Relaxed crystal structures

Ba3Ge2O4Te3 (R3m), relaxed in r2SCAN+rVV10:
{"group": "R3m", "cell": {"a": 10.921, "c": 9.044}, "sites": [["Ba", "9b", 0.8571, 0.1429, 0.407], ["Ge", "3a", 0, 0, 0.1864], ["Ge", "3a", 0, 0, 0.7924], ["O", "3a", 0, 0, -0.01], ["O", "9b", 0.0861, 0.9139, 0.2568], ["Te", "9b", 0.1283, 0.8717, 0.6957]]}

Sr3Ge2O4Te3 (R3m), relaxed in r2SCAN+rVV10:
{"group": "R3m", "cell": {"a": 10.454, "c": 8.733}, "sites": [["Sr", "9b", 0.8574, 0.1426, 0.42], ["Ge", "3a", 0, 0, 0.2029], ["Ge", "3a", 0, 0, 0.7969], ["O", "3a", 0, 0, 0.0011], ["O", "9b", 0.0898, 0.9102, 0.2763], ["Te", "9b", 0.1336, 0.8664, 0.7002]]}

Ca3Ge2O4Te3 (R3m), relaxed in r2SCAN+rVV10:
{"group": "R3m", "cell": {"a": 10.046, "c": 8.496}, "sites": [["Ca", "9b", 0.8583, 0.1417, 0.421], ["Ge", "3a", 0, 0, 0.2027], ["Ge", "3a", 0, 0, 0.7878], ["O", "3a", 0, 0, -0.0027], ["O", "9b", 0.0932, 0.9068, 0.2795], ["Te", "9b", 0.1384, 0.8616, 0.6914]]}

Ba3Sn2O4Te3 (R3m), relaxed in r2SCAN+rVV10:
{"group": "R3m", "cell": {"a": 11.013, "c": 9.411}, "sites": [["Ba", "9b", 0.8563, 0.1437, 0.42], ["Sn", "3a", 0, 0, 0.1965], ["Sn", "3a", 0, 0, 0.7804], ["O", "3a", 0, 0, -0.0095], ["O", "9b", 0.0933, 0.9067, 0.2809], ["Te", "9b", 0.1369, 0.8631, 0.6943]]}

BaAl4Te7 (Pmn21), relaxed in r2SCAN+rVV10:
{"group": "Pmn2_1", "cell": {"a": 16.746, "b": 7.065, "c": 6.763}, "sites": [["Ba", "2a", 0, 0.136, 0], ["Al", "4b", 0.2488, 0.1792, 0.3438], ["Al", "4b", 0.121, 0.6649, 0.3282], ["Te", "2a", 0, 0.8595, 0.4611], ["Te", "4b", 0.2416, 0.1821, -0.0509], ["Te", "4b", 0.113, 0.6888, -0.0554], ["Te", "4b", 0.3875, 0.6835, -0.0509]]}

SrAl4Te7 (Pmn21), relaxed in r2SCAN+rVV10:
{"group": "Pmn2_1", "cell": {"a": 16.875, "b": 7.064, "c": 6.847}, "sites": [["Sr", "2a", 0, 0.0954, 0.012], ["Al", "4b", 0.2496, 0.169, 0.2793], ["Al", "4b", 0.1214, 0.6552, 0.2674], ["Te", "2a", 0, 0.8342, 0.4156], ["Te", "4b", 0.2432, 0.1911, -0.1108], ["Te", "4b", 0.1137, 0.701, -0.11], ["Te", "4b", 0.3861, 0.6949, -0.1163]]}

BaSrAl8Te14 (Pm), relaxed in r2SCAN+rVV10:
{"group": "Pm", "cell": {"a": 6.8, "b": 16.804, "c": 7.065, "beta": 88.98}, "sites": [["Ba", "1a", 0, 0, 0.136], ["Sr", "1b", 0.5633, 0.5, 0.9044], ["Al", "2c", 0.3401, 0.2485, 0.1721], ["Al", "2c", 0.8371, 0.25, 0.8237], ["Al", "2c", 0.3246, 0.1206, 0.6607], ["Al", "2c", 0.8251, 0.3781, 0.3405], ["Te", "1a", 0.4565, 0, 0.8518], ["Te", "1b", 0.9733, 0.5, 0.1566], ["Te", "2c", 0.9467, 0.2419, 0.1837], ["Te", "2c", 0.4452, 0.2572, 0.8105], ["Te", "2c", 0.9423, 0.1129, 0.6903], ["Te", "2c", 0.4457, 0.3862, 0.3018], ["Te", "2c", 0.9418, 0.3867, 0.6883], ["Te", "2c", 0.4446, 0.1127, 0.3097]]}

BaSrAl8Te14 (P1), relaxed in r2SCAN+rVV10:
{"group": "P1", "cell": {"a": 8.294, "b": 7.15, "c": 13.563, "alpha": 89.69, "beta": 89.98, "gamma": 90.08}, "sites": [["Ba", "1a", 0.03, 0.36, 0.025], ["Sr", "1a", 0.5305, 0.7612, 0.5224], ["Al", "1a", 0.5296, 0.4092, 0.2029], ["Al", "1a", 0.2839, 0.8726, 0.2184], ["Al", "1a", 0.7817, 0.8838, 0.1948], ["Al", "1a", -0.0076, 0.0322, 0.4733], ["Al", "1a", 0.0261, 0.6928, 0.6968], ["Al", "1a", 0.7829, 0.2255, 0.716], ["Al", "1a", 0.2806, 0.2148, 0.6929], ["Al", "1a", 0.4995, 0.0621, 0.9755], ["Te", "1a", 0.4578, 0.4131, 0.0155], ["Te", "1a", 0.2367, 0.8829, 0.0289], ["Te", "1a", 0.7885, 0.9424, 0.0083], ["Te", "1a", 0.0271, 0.0691, 0.2754], ["Te", "1a", 0.54, 0.06, 0.281], ["Te", "1a", 0.3114, 0.5624, 0.3172], ["Te", "1a", 0.818, 0.5354, 0.2409], ["Te", "1a", 0.936, 0.6837, 0.5128], ["Te", "1a", 0.7317, 0.2125, 0.5272], ["Te", "1a", 0.2847, 0.1389, 0.5081], ["Te", "1a", 0.5255, 0.0328, 0.7771], ["Te", "1a", 0.0385, 0.0378, 0.7798], ["Te", "1a", 0.8075, 0.5384, 0.81], ["Te", "1a", 0.3188, 0.5685, 0.7269]]}

BaSrAl8Te14 (C2), relaxed in r2SCAN+rVV10:
{"group": "C2", "cell": {"a": 18.922, "b": 12.325, "c": 7.714, "beta": 106.64}, "sites": [["Ba", "2a", 0, 0.809, 0], ["Sr", "2b", 0, 0.1474, 0.5], ["Al", "4c", 0.1742, 0.0704, 0.0183], ["Al", "4c", 0.1761, 0.8899, 0.5184], ["Al", "4c", 0.1217, 0.4204, 1.0274], ["Al", "4c", 0.1226, 0.5383, 0.5289], ["Te", "2a", 0, 0.5226, 0], ["Te", "2b", 0, 0.4366, 0.5], ["Te", "4c", 0.1136, 0.0373, 0.2766], ["Te", "4c", 0.1112, 0.9281, 0.7665], ["Te", "4c", 0.1308, 0.2482, 0.843], ["Te", "4c", 0.1402, 0.708, 0.3492], ["Te", "4c", 0.1789, 0.3761, 0.3777], ["Te", "4c", 0.1805, 0.5818, 0.88]]}
